Relaxed surfaces of Ta3Mo4Ti2 (I4/mmm)

Miller indices refer to the conventional cell with roughly a = 3.2 Å, c = 29.0 Å. A slab's termination, or an adsorbate's site, needn't be the most stable one. Unless it was free, the lattice is the bulk crystal's, which may come from another functional.

A (001) slab (4 Mo, 3 Ta and 2 Ti atoms), relaxed in RPBE:
9
Lattice="3.2467 0 0 0 3.2467 0 0 0 27.5612" pbc="T T F"
Ti 0 0 7.486
Mo 1.623 1.623 8.885
Ta 0 0 10.534
Mo 1.623 1.623 12.163
Ta 0 0 13.781
Mo 1.623 1.623 15.398
Ta 0 0 17.027
Mo 1.623 1.623 18.676
Ti 0 0 20.075

A (001) slab with CO added as an adsorbate (1 C, 16 Mo, 1 O, 12 Ta and 8 Ti atoms), relaxed in RPBE with the first 20 atoms held:
38
Lattice="6.4934 0 0 0 6.4934 0 0 0 27.5612" pbc="T T F"
Ti 0 0 6.236
Ti 3.247 0 6.236
Ti 0 3.247 6.236
Ti 3.247 3.247 6.236
Mo 1.623 1.623 7.635
Mo 4.87 1.623 7.635
Mo 1.623 4.87 7.635
Mo 4.87 4.87 7.635
Ta 0 0 9.284
Ta 3.247 0 9.284
Ta 0 3.247 9.284
Ta 3.247 3.247 9.284
Mo 1.623 1.623 10.913
Mo 4.87 1.623 10.913
Mo 1.623 4.87 10.913
Mo 4.87 4.87 10.913
Ta 0 0 12.531
Ta 3.247 0 12.531
Ta 0 3.247 12.531
Ta 3.247 3.247 12.531
Mo 1.628 1.623 14.138
Mo 4.869 1.623 14.153
Mo 1.626 4.87 14.154
Mo 4.871 4.87 14.164
Ta 3.262 3.265 15.8
Ta 6.481 3.266 15.772
Ta 3.262 6.476 15.8
Ta 6.481 6.475 15.772
Mo 1.628 1.624 17.286
Mo 4.87 1.624 17.417
Mo 1.62 4.871 17.438
Mo 4.87 4.87 17.46
Ti 0.08 0.063 18.891
Ti 0.081 3.185 18.891
Ti 3.134 0.141 18.979
Ti 3.134 3.107 18.979
C 1.482 1.623 19.532
O 2.715 1.624 20.307
